Relaxed structures from a DFT study of these cases:
- W on In's site with added H near the interface of amorphous Al2O3 on amorphous In3GaZn2O8
- W on In's site near the interface of amorphous Al2O3 on amorphous In3GaZn2O8

They can include metastable forms and reference structures, such as a clean host or a free molecule. Learned potentials proposed many of the starting structures, and made any amorphous part.

A periodic cell (Al52Ga10HIn29O158WZn20, charge +1, net moment 1 μB), relaxed in r2SCAN:
271
Lattice="11 0 0 0 11 0 0 0 26.1985" pbc="T T T"
O 7.535 9.477 0.245
O 0.331 10.069 0.206
In 8.238 3.526 0.392
In 2.556 3.764 0.633
O 5.543 7.159 0.612
Zn 6.921 0.24 0.8
Zn 3.59 0.352 0.773
O 9.22 5.194 1.004
Ga 5.731 5.274 1.043
O 5.973 3.205 1.145
In 3.473 7.464 1.105
In 9.395 9.117 1.073
O 1.322 7.738 1.163
O 3.854 5.228 1.419
In 0.088 6.039 1.415
Zn 0.054 2.463 1.606
O 9.191 2.253 1.702
O 3.276 9.682 1.733
O 3.295 2.057 1.906
Zn 1.342 9.716 1.951
O 1.043 4.01 2.274
O 5.838 0.129 2.426
O 9.444 7.507 2.414
O 0.867 0.82 2.527
O 8.854 10.537 2.559
Zn 8.451 5.75 2.703
In 5.33 2.142 2.787
O 6.518 5.635 2.76
O 3.951 7.277 3.172
Zn 4.129 5.205 3.417
Ga 10.337 0.137 3.458
Ga 2.328 1.567 3.454
Zn 8.88 2.768 3.516
O 0.576 6.538 3.628
O 0.24 9.474 3.627
In 4.294 9.484 3.561
O 7.173 2.006 3.913
O 9.443 4.54 4.014
Ga 10.2 7.762 4.118
In 7.272 10.724 4.108
O 4.692 3.531 4.218
O 6.164 8.944 4.197
O 3.502 0.378 4.275
In 0.649 4.465 4.323
Zn 2.321 7.147 4.284
O 10.062 1.53 4.582
In 6.41 6.912 4.564
O 2.665 5.32 4.842
O 1.776 2.601 4.884
O 8.544 7.156 5.023
O 2.962 8.738 5.223
Zn 1.195 9.528 5.352
In 6.324 2.9 5.605
O 8.792 10.204 5.605
O 6.841 5.015 5.691
O 6.273 0.529 5.89
O 10.855 8.143 5.905
Zn 4.249 0.541 6.038
In 8.954 5.039 6.051
In 3.166 3.884 6.161
O 0.098 4.859 6.325
O 5.225 7.005 6.327
In 9.194 1.09 6.444
Zn 1.21 1.596 6.511
O 4.54 2.398 6.648
O 8.139 2.97 6.755
In 8.879 8.441 6.83
O 1.291 10.668 6.864
Zn 0.398 6.596 7.052
In 3.871 8.285 7.119
Zn 5.868 5.498 7.321
O 10.662 1.907 7.558
O 2.138 2.869 7.735
O 9.36 6.479 7.662
O 4.333 10.338 7.65
O 1.793 7.778 7.886
In 6.452 10.834 7.854
O 7.18 8.855 8.023
O 4.207 4.739 8.14
Ga 0.958 9.496 8.209
O 8.354 0.587 8.357
In 3.998 2.573 8.719
O 10.209 9.185 8.822
In 7.795 2.755 8.854
O 5.931 1.655 8.955
O 6.869 4.84 8.956
In 0.398 3.054 9.077
Zn 8.701 5.598 9.244
O 4.329 8.064 9.268
O 9.471 3.852 9.704
Zn 2.338 7.581 9.832
O 1.85 9.705 9.844
In 6.566 8.189 9.868
In 3.982 10.171 9.855
In 9.309 0.052 10.116
O 3.253 1.133 10.074
In 4.991 5.165 10.056
O 10.833 1.402 10.42
O 1.867 3.754 10.398
O 8.528 7.198 10.428
Ga 10.205 8.049 10.354
O 0.637 6.924 10.643
O 6.008 10.113 10.612
Zn 1.456 0.465 10.667
O 4.667 3.266 10.771
O 7.958 1.642 10.864
Zn 5.98 1.686 10.964
O 5.928 6.611 11.237
O 3.352 6.431 11.268
O 9.928 9.524 11.523
Ga 3.01 2.714 11.579
In 9.264 2.884 11.843
In 1.383 5.266 11.844
O 3.639 9.238 12.034
Zn 7.944 6.34 12.134
O 2.113 1.226 12.373
W 4.45 7.426 12.428
O 10.85 3.947 12.453
O 7.954 4.503 12.57
O 5.277 1.219 12.704
Zn 5.737 10.365 12.656
O 2.86 4.065 12.85
O 5.96 8.379 12.884
O 10.012 1.351 13.305
Ga 9.923 9.014 13.305
H 5.07 6.077 13.351
O 8.624 7.666 13.412
Ga 0.819 1.465 13.628
In 2.37 9.613 13.61
O 0.63 8.396 13.734
O 3.444 7.498 13.95
O 0.864 5.69 13.979
Ga 5.889 2.04 14.209
Al 10.958 4.217 14.176
Zn 3.998 4.677 14.169
O 5.721 3.871 14.273
Al 7.555 4.196 14.272
O 7.712 2.381 14.442
O 6.383 10.39 14.602
O 1.245 10.976 14.638
In 7.166 8.445 14.68
O 0.922 2.885 14.77
Al 0.71 7.097 14.944
O 9.396 9.897 14.856
O 9.419 4.486 15.005
In 9.15 1.062 15.229
O 7.283 5.722 15.334
O 3.032 9.347 15.625
O 10.164 7.24 15.837
O 5.23 1.525 15.906
O 4.037 5.762 15.873
Al 3.625 7.626 15.924
Al 8.962 5.927 15.979
O 5.595 7.667 15.953
Al 6.136 0.019 16.24
O 1.917 6.873 16.173
O 2.977 3.502 16.342
Al 1.822 10.498 16.305
Al 5.762 5.823 16.383
Al 9.755 8.946 16.351
Al 1.239 2.639 16.54
O 10.382 2.038 16.71
Al 2.37 5.166 16.673
O 8.068 8.45 16.677
O 7.804 0.365 16.773
O 2.059 1.122 16.888
Al 4.516 2.838 16.939
O 0.606 4.323 17.027
O 0.286 9.682 16.951
O 5.725 4.155 17.199
Al 9.763 3.548 17.419
O 5.473 9.826 17.364
O 8.858 5.125 17.538
Al 6.508 8.253 17.52
O 8.018 2.848 17.833
O 3.82 7.761 17.856
O 6.586 6.394 17.964
Al 7.236 4.415 18.126
O 2.582 10.225 18.181
Al 7.889 1.188 18.341
O 4.205 2.008 18.447
O 2.521 5.318 18.429
Al 4.09 9.409 18.375
Al 2.53 1.131 18.715
Al 0.819 9.613 18.693
O 1.409 2.583 18.779
Al 2.687 6.962 18.964
Al 1.088 4.383 19.08
O 6.449 0.577 19.173
O 10.174 3.486 19.199
O 1.306 7.996 19.174
O 6.781 8.54 19.262
O 10.128 9.095 19.277
O 9.313 0.866 19.354
O 0.007 5.758 19.443
O 0.793 0.215 19.546
Al 10.868 1.846 19.53
Al 7.179 6.802 19.7
O 7.47 4.744 19.87
Al 10.632 7.44 19.919
Al 5.059 1.544 19.969
Al 9.406 5.041 19.964
O 8.891 6.814 20.031
O 4.502 9.37 20.149
Al 6.351 9.997 20.317
Al 9.445 10.35 20.275
O 3.328 0.882 20.396
O 3.412 6.79 20.552
O 1.815 4.321 20.887
O 5.901 6.399 20.879
O 5.889 2.84 20.961
O 7.944 10.218 21.087
O 0.419 1.911 21.264
Al 6.098 4.642 21.325
Al 4.801 7.772 21.319
O 5.537 0.375 21.396
Al 0.93 0.201 21.469
O 2.044 9.828 21.54
Al 3.761 10.489 21.497
O 9.805 4.648 21.642
Al 2.914 5.505 21.645
O 0.114 7.438 21.631
O 10.389 10.413 21.739
O 6.139 8.8 21.976
Al 1.345 3.107 22.082
O 4.332 4.579 22.201
Al 6.477 1.687 22.305
Al 1.666 8.165 22.396
Al 0.08 5.766 22.537
O 3.591 8.293 22.586
O 8.14 2.284 22.685
Al 7.525 9.579 22.679
O 7.151 4.853 22.825
O 1.86 6.315 22.802
O 2.734 2.416 22.995
Al 8.777 4.074 22.968
O 0.619 4.058 23.328
O 3.944 10.919 23.304
O 0.985 0.423 23.43
Al 10.422 10.008 23.44
Al 4.11 3.404 23.51
O 8.951 8.905 23.486
O 6.997 0.089 23.577
O 5.555 2.392 23.683
O 9.805 5.89 23.794
Al 2.616 0.869 23.885
O 0.713 8.81 23.865
O 4.968 6.442 24.055
Al 6.514 5.765 24.227
Al 4.102 7.907 24.215
Al 8.507 1.498 24.264
Al 9.214 7.38 24.432
Al 5.375 10.803 24.357
O 9.803 0.325 24.576
O 9.309 3.357 24.593
O 7.513 7.116 24.84
O 5.345 9.097 24.82
Al 0.035 3.869 24.957
O 3.978 3.397 25.291
O 2.779 8.04 25.349
Al 0.498 0.616 25.372
O 2.316 0.628 25.562
Al 5.657 2.595 25.588
O 6.556 4.604 25.564
Al 0.987 8.408 25.627
O 7.428 1.788 25.656
O 5.156 0.771 25.832
O 0.431 2.347 25.849
O 10.232 7.767 25.813
Al 6.512 8.214 25.827
O 0.991 4.966 25.963

A periodic cell (Al52Ga10HIn29O158WZn20, charge +2), relaxed in r2SCAN:
271
Lattice="11 0 0 0 11 0 0 0 26.1985" pbc="T T T"
O 0.324 10.069 0.221
O 7.529 9.472 0.263
In 8.25 3.515 0.387
In 2.554 3.765 0.637
O 5.549 7.155 0.633
Zn 6.899 0.23 0.804
Zn 3.58 0.35 0.773
O 9.218 5.184 1.023
Ga 5.733 5.269 1.051
In 3.477 7.46 1.111
In 9.39 9.116 1.081
O 5.973 3.205 1.16
O 1.324 7.737 1.177
O 3.854 5.224 1.433
In 0.081 6.045 1.41
Zn 0.055 2.465 1.607
O 9.193 2.244 1.713
O 3.274 9.683 1.744
O 3.298 2.053 1.919
Zn 1.339 9.711 1.956
O 1.044 4.007 2.285
O 9.441 7.506 2.429
O 5.836 0.119 2.451
O 0.867 0.82 2.538
O 8.854 10.524 2.585
Zn 8.447 5.745 2.711
In 5.331 2.138 2.794
O 6.514 5.633 2.783
O 3.958 7.277 3.183
Zn 4.128 5.198 3.422
Ga 10.341 0.138 3.461
Ga 2.33 1.56 3.461
Zn 8.879 2.762 3.521
O 0.575 6.541 3.644
O 0.245 9.474 3.644
In 4.301 9.485 3.56
O 7.172 1.998 3.927
O 9.439 4.533 4.027
Ga 10.201 7.766 4.127
In 7.276 10.718 4.125
O 4.689 3.524 4.237
O 6.156 8.947 4.239
O 3.499 0.371 4.294
In 0.646 4.468 4.325
Zn 2.323 7.146 4.28
O 10.055 1.519 4.599
In 6.409 6.911 4.57
O 1.768 2.591 4.891
O 2.666 5.318 4.855
O 8.542 7.153 5.041
O 2.964 8.73 5.236
Zn 1.201 9.528 5.361
In 6.331 2.89 5.617
O 8.788 10.192 5.633
O 6.845 5.005 5.702
O 6.296 0.529 5.924
O 10.854 8.146 5.922
Zn 4.271 0.528 6.042
In 3.168 3.853 6.137
In 8.956 5.04 6.056
O 0.096 4.855 6.333
O 5.235 6.996 6.341
In 9.19 1.08 6.457
Zn 1.2 1.592 6.519
O 4.544 2.389 6.658
O 8.143 2.964 6.769
In 8.877 8.432 6.843
O 1.296 10.664 6.879
Zn 0.405 6.593 7.044
In 3.88 8.278 7.116
Zn 5.86 5.474 7.321
O 10.657 1.901 7.575
O 2.138 2.869 7.734
O 9.364 6.476 7.675
O 4.343 10.326 7.652
O 1.799 7.771 7.892
In 6.456 10.821 7.892
O 7.187 8.838 8.05
O 4.212 4.734 8.159
Ga 0.963 9.486 8.215
O 8.361 0.569 8.373
In 3.995 2.565 8.719
O 10.214 9.188 8.829
In 7.808 2.751 8.862
O 5.945 1.669 8.95
O 6.877 4.833 8.958
In 0.404 3.053 9.086
Zn 8.704 5.594 9.253
O 4.339 8.057 9.265
O 9.474 3.851 9.709
Zn 2.334 7.567 9.831
In 6.554 8.188 9.888
O 1.852 9.683 9.859
In 3.978 10.151 9.853
In 9.334 0.066 10.12
O 3.262 1.11 10.055
In 5.005 5.132 10.065
O 10.862 1.395 10.42
O 1.872 3.767 10.402
O 8.513 7.207 10.425
Ga 10.193 8.052 10.355
O 6.016 10.139 10.541
O 0.616 6.922 10.636
Zn 1.483 0.465 10.666
O 4.663 3.243 10.767
Zn 5.986 1.639 10.95
O 7.972 1.64 10.861
O 5.931 6.585 11.21
O 3.338 6.472 11.273
O 9.903 9.53 11.515
Ga 3.014 2.734 11.593
In 9.24 2.897 11.869
In 1.38 5.279 11.854
Zn 7.947 6.348 12.144
O 3.712 9.314 12.081
O 2.12 1.248 12.369
O 10.837 3.964 12.443
W 4.478 7.396 12.442
O 7.922 4.511 12.556
O 5.271 1.227 12.689
Zn 5.615 10.354 12.672
O 2.882 4.1 12.841
O 5.991 8.392 12.814
O 10.006 1.358 13.295
Ga 9.916 9.028 13.304
H 5.186 6.144 13.386
O 8.62 7.678 13.406
Ga 0.813 1.472 13.617
In 2.365 9.624 13.599
O 0.628 8.402 13.71
O 3.464 7.462 13.934
O 0.859 5.702 13.971
Ga 5.884 2.042 14.197
Al 10.946 4.231 14.17
O 5.685 3.874 14.262
Al 7.523 4.211 14.263
Zn 3.876 4.511 14.345
O 7.705 2.396 14.412
O 6.342 10.386 14.598
O 1.241 10.986 14.627
O 0.924 2.9 14.748
In 7.146 8.454 14.667
O 9.389 9.912 14.848
Al 0.7 7.11 14.936
O 9.401 4.504 14.974
In 9.135 1.075 15.222
O 7.268 5.735 15.322
O 3.019 9.341 15.604
O 10.152 7.253 15.821
O 5.224 1.532 15.895
O 4.027 5.78 15.902
Al 3.618 7.631 15.94
Al 8.952 5.936 15.963
O 5.586 7.68 15.951
Al 6.121 0.022 16.238
O 1.903 6.884 16.167
O 2.999 3.526 16.278
Al 9.745 8.958 16.346
Al 1.821 10.506 16.299
Al 5.757 5.838 16.386
Al 1.221 2.643 16.52
O 10.375 2.056 16.688
Al 2.343 5.183 16.688
O 8.057 8.465 16.662
O 7.791 0.378 16.762
O 2.061 1.139 16.87
Al 4.526 2.845 16.936
O 0.28 9.693 16.941
O 0.616 4.33 17.005
O 5.73 4.162 17.189
Al 9.754 3.552 17.428
O 5.462 9.833 17.367
O 8.855 5.128 17.519
Al 6.505 8.265 17.52
O 8.017 2.853 17.836
O 3.809 7.77 17.86
O 6.586 6.404 17.962
Al 7.236 4.424 18.125
O 2.577 10.236 18.162
Al 7.883 1.192 18.34
O 4.198 2.026 18.441
O 2.515 5.319 18.437
Al 4.083 9.416 18.384
Al 2.525 1.138 18.708
Al 0.812 9.618 18.686
O 1.405 2.589 18.77
Al 2.684 6.966 18.974
Al 1.089 4.383 19.106
O 6.443 0.584 19.172
O 10.175 3.492 19.201
O 1.304 8.003 19.174
O 9.312 0.867 19.346
O 6.78 8.549 19.262
O 10.124 9.099 19.272
O 0.006 5.759 19.45
O 0.796 0.218 19.542
Al 10.867 1.847 19.534
Al 7.179 6.81 19.702
O 7.471 4.752 19.868
Al 10.632 7.445 19.924
Al 5.055 1.554 19.966
Al 9.403 5.047 19.979
O 8.891 6.82 20.036
O 4.498 9.374 20.154
Al 6.349 10.003 20.322
Al 9.441 10.351 20.274
O 3.332 0.885 20.384
O 3.41 6.79 20.559
O 1.818 4.318 20.895
O 5.901 6.406 20.883
O 5.884 2.85 20.96
O 7.941 10.224 21.092
O 0.421 1.912 21.264
Al 6.094 4.651 21.332
Al 4.798 7.776 21.325
O 5.535 0.385 21.399
Al 0.928 0.2 21.47
O 2.049 9.835 21.548
Al 3.762 10.5 21.498
O 0.117 7.441 21.634
O 9.8 4.649 21.654
Al 2.913 5.507 21.655
O 10.387 10.41 21.737
O 6.135 8.808 21.981
Al 1.347 3.103 22.09
O 4.332 4.584 22.213
Al 6.467 1.699 22.302
Al 1.667 8.165 22.404
Al 0.08 5.768 22.549
O 3.589 8.286 22.596
O 8.134 2.275 22.689
Al 7.527 9.577 22.682
O 7.15 4.85 22.831
O 1.859 6.315 22.811
O 2.736 2.411 23.001
Al 8.77 4.055 22.971
O 0.622 4.056 23.333
O 3.945 10.919 23.309
O 0.977 0.424 23.435
Al 10.422 10.006 23.44
Al 4.107 3.404 23.519
O 8.952 8.902 23.491
O 7.004 0.086 23.593
O 5.554 2.392 23.692
O 9.822 5.894 23.814
Al 2.611 0.864 23.889
O 0.712 8.811 23.875
O 4.971 6.44 24.081
Al 6.518 5.76 24.238
Al 4.101 7.904 24.223
Al 8.479 1.462 24.262
Al 9.218 7.38 24.442
Al 5.374 10.8 24.363
O 9.796 0.316 24.583
O 9.304 3.358 24.598
O 5.343 9.095 24.831
O 7.518 7.111 24.853
Al 0.029 3.873 24.958
O 3.977 3.394 25.302
Al 0.489 0.617 25.375
O 2.779 8.04 25.362
O 2.308 0.624 25.566
Al 5.657 2.596 25.597
O 6.559 4.597 25.576
Al 0.987 8.409 25.636
O 7.423 1.782 25.668
O 5.153 0.767 25.844
O 10.233 7.763 25.831
Al 6.511 8.207 25.834
O 0.427 2.349 25.855
O 0.988 4.964 25.973

A periodic cell (Al52Ga10HIn29O158WZn20, charge +2), relaxed in r2SCAN:
271
Lattice="11 0 0 0 11 0 0 0 26.1985" pbc="T T T"
O 0.373 10.125 0.213
In 8.292 3.482 0.334
O 7.537 9.454 0.268
In 2.525 3.725 0.58
O 5.568 7.106 0.597
Zn 6.869 0.195 0.817
Zn 3.59 0.352 0.778
O 9.302 5.151 0.939
Ga 5.732 5.216 1.021
O 5.978 3.168 1.147
In 3.499 7.428 1.079
In 9.397 9.141 1.116
O 1.359 7.763 1.19
O 3.857 5.174 1.405
In 0.128 6.062 1.411
Zn 0.007 2.539 1.588
O 9.155 2.238 1.747
O 3.283 9.67 1.704
O 3.297 2.046 1.931
Zn 1.351 9.73 1.955
O 1.052 4.035 2.269
O 5.796 0.126 2.444
O 9.399 7.496 2.425
O 0.815 0.871 2.511
Zn 8.489 5.684 2.62
O 8.829 10.514 2.635
O 6.561 5.564 2.706
In 5.327 2.139 2.789
O 3.954 7.232 3.146
Ga 10.341 0.162 3.446
Ga 2.3 1.537 3.443
Zn 4.046 5.146 3.381
In 4.283 9.442 3.528
Zn 8.824 2.707 3.57
O 0.521 6.542 3.631
O 0.232 9.492 3.619
O 7.124 1.936 3.993
O 9.437 4.487 3.968
O 6.178 8.883 4.038
Ga 10.139 7.766 4.127
In 7.231 10.674 4.138
Zn 2.279 7.124 4.188
O 3.352 0.252 4.276
O 4.637 3.487 4.263
In 0.624 4.464 4.31
In 6.42 6.861 4.433
O 9.976 1.434 4.684
O 2.633 5.309 4.825
O 1.718 2.582 4.856
O 8.5 7.124 5.04
O 2.939 8.645 5.207
Zn 1.198 9.5 5.348
O 6.838 4.894 5.562
In 6.229 2.791 5.669
O 8.563 10.149 5.841
O 6.122 0.352 5.893
O 10.754 8.195 5.89
Zn 4.104 0.27 6.048
In 8.904 5.047 5.975
In 3.201 3.79 6.051
O 0.01 4.87 6.296
O 5.416 7.054 6.264
Zn 1.108 1.642 6.495
In 9.123 1.019 6.561
O 4.421 2.118 6.623
O 8.062 2.913 6.774
O 1.308 10.708 6.826
In 8.786 8.38 6.937
Zn 0.308 6.614 6.999
In 3.779 7.972 7.056
Zn 6.011 5.507 7.208
O 4.256 9.989 7.627
O 10.605 1.833 7.658
O 2.047 2.983 7.669
O 9.28 6.455 7.653
O 4.396 4.484 7.776
O 1.626 7.83 7.806
In 6.402 10.627 7.816
Ga 0.888 9.549 8.169
O 7.177 8.77 8.382
O 8.125 0.702 8.459
In 3.913 2.507 8.618
O 10.164 9.239 8.838
In 7.916 2.902 8.859
O 6.881 4.855 8.915
O 4.005 7.095 8.957
In 0.392 3.087 9.066
O 5.388 0.921 9.286
Zn 8.677 5.72 9.312
In 3.794 10.516 9.648
O 9.539 3.994 9.707
In 4.801 5.321 9.718
Zn 2.279 7.502 9.715
O 1.818 9.736 9.813
O 2.747 1.347 9.941
In 8.995 0.139 10.32
O 1.687 3.951 10.434
Ga 10.341 8.223 10.424
In 6.902 8.315 10.403
O 10.573 1.507 10.517
O 4.524 3.37 10.539
O 8.772 7.179 10.644
O 0.667 6.988 10.663
Zn 1.123 0.377 10.778
O 7.77 2.04 10.811
O 4.733 9.106 10.893
Zn 5.851 1.915 10.992
O 5.895 6.507 11.135
O 7.463 10.107 11.25
Ga 2.826 2.79 11.423
O 3.251 6.703 11.503
O 10.325 9.697 11.606
H 6.481 5.923 11.671
In 9.31 3.029 11.809
In 1.46 5.45 11.948
O 2.001 1.302 12.308
Zn 9.034 6.134 12.397
W 4.326 7.893 12.374
O 7.861 4.64 12.544
O 10.558 4.572 12.485
O 5.374 1.205 12.717
Zn 6.324 10.517 12.738
O 2.874 4.078 12.783
O 6.05 8.319 12.911
O 10.002 1.579 13.322
Ga 10.122 9.13 13.367
O 8.879 7.728 13.474
In 2.529 9.666 13.563
Ga 0.82 1.473 13.665
O 0.768 8.405 13.83
O 3.791 7.438 14.019
Ga 5.87 2.144 14.2
O 5.655 3.978 14.218
Al 10.968 4.345 14.223
O 1.068 5.699 14.168
Al 7.507 4.305 14.253
Zn 3.798 4.508 14.344
O 7.681 2.501 14.479
O 1.313 10.99 14.604
O 0.931 2.966 14.71
In 7.227 8.318 14.665
O 6.571 10.345 14.656
O 9.522 10.018 14.886
O 9.415 4.615 14.981
Al 0.793 7.157 15.064
In 9.117 1.151 15.241
O 7.295 5.819 15.336
O 3.079 9.368 15.641
O 5.266 1.538 15.882
O 4.059 5.788 15.922
O 10.23 7.283 15.917
Al 8.987 6.004 16.03
Al 3.698 7.678 15.979
O 5.639 7.694 16.009
Al 6.2 0.033 16.236
O 3.03 3.539 16.259
O 1.99 6.953 16.294
Al 1.865 10.519 16.292
Al 5.777 5.856 16.419
Al 9.802 9.012 16.364
Al 1.241 2.678 16.5
O 10.401 2.115 16.674
Al 2.396 5.213 16.707
O 8.119 8.461 16.664
O 7.844 0.415 16.808
O 2.064 1.164 16.867
Al 4.559 2.851 16.932
O 0.662 4.354 17.031
O 0.339 9.723 16.97
O 5.774 4.165 17.186
O 5.524 9.868 17.379
Al 9.783 3.572 17.481
O 8.887 5.141 17.548
Al 6.558 8.291 17.533
O 8.053 2.872 17.885
O 3.896 7.797 17.903
O 6.635 6.401 17.99
Al 7.268 4.444 18.152
O 2.627 10.271 18.184
Al 7.918 1.212 18.386
O 4.226 2.028 18.431
Al 4.138 9.454 18.394
O 2.573 5.324 18.46
Al 2.548 1.149 18.712
Al 0.865 9.634 18.707
O 1.436 2.6 18.799
Al 2.737 6.986 18.971
Al 1.141 4.397 19.124
O 6.479 0.592 19.208
O 10.207 3.505 19.248
O 1.353 8.016 19.195
O 6.834 8.564 19.273
O 10.173 9.11 19.294
O 9.352 0.881 19.38
O 0.047 5.763 19.486
O 0.832 0.232 19.571
Al 10.908 1.86 19.568
Al 7.224 6.827 19.72
O 7.512 4.757 19.899
Al 10.682 7.457 19.945
Al 5.073 1.551 19.958
Al 9.444 5.064 20.031
O 8.934 6.834 20.062
O 4.545 9.391 20.169
Al 6.389 10.005 20.349
Al 9.485 10.358 20.298
O 3.373 0.889 20.388
O 3.46 6.8 20.558
O 5.904 2.856 20.938
O 1.862 4.324 20.901
O 5.943 6.416 20.89
O 7.984 10.223 21.116
O 0.446 1.923 21.297
Al 6.116 4.661 21.321
Al 4.836 7.784 21.325
O 5.56 0.381 21.427
Al 0.956 0.212 21.502
Al 3.788 10.501 21.515
Al 2.963 5.514 21.646
O 2.077 9.846 21.563
O 9.794 4.687 21.732
O 0.161 7.439 21.659
O 10.422 10.413 21.767
O 6.183 8.799 21.983
Al 1.398 3.11 22.102
O 4.373 4.578 22.198
Al 6.453 1.714 22.267
Al 1.713 8.174 22.419
Al 0.162 5.776 22.586
O 3.638 8.31 22.596
O 8.144 2.171 22.667
Al 7.585 9.53 22.692
O 7.176 4.799 22.819
O 1.94 6.336 22.811
Al 8.735 3.899 22.91
O 2.789 2.4 22.977
O 0.702 4.08 23.33
O 3.962 10.913 23.335
O 1.009 0.435 23.463
Al 4.143 3.405 23.509
O 9.012 8.87 23.504
Al 10.475 10.001 23.469
O 7.05 0.013 23.643
O 5.588 2.381 23.68
Al 2.642 0.886 23.912
O 0.761 8.814 23.89
O 10.107 5.934 24.002
O 5.03 6.425 24.045
Al 8.397 1.291 24.239
Al 6.567 5.725 24.23
Al 4.135 7.873 24.216
Al 5.394 10.754 24.372
Al 9.301 7.374 24.494
O 9.813 0.307 24.59
O 9.288 3.44 24.554
O 7.586 7.068 24.849
O 5.38 9.054 24.829
Al 10.968 4.097 24.92
O 4.005 3.385 25.285
Al 0.49 0.713 25.385
O 2.81 8.029 25.351
O 2.315 0.764 25.597
Al 5.673 2.575 25.591
O 6.574 4.555 25.559
O 7.436 1.749 25.659
Al 1.023 8.444 25.655
O 5.163 0.744 25.831
O 0.38 2.469 25.836
Al 6.552 8.164 25.827
O 10.26 7.833 25.89
O 1.061 5.044 25.966
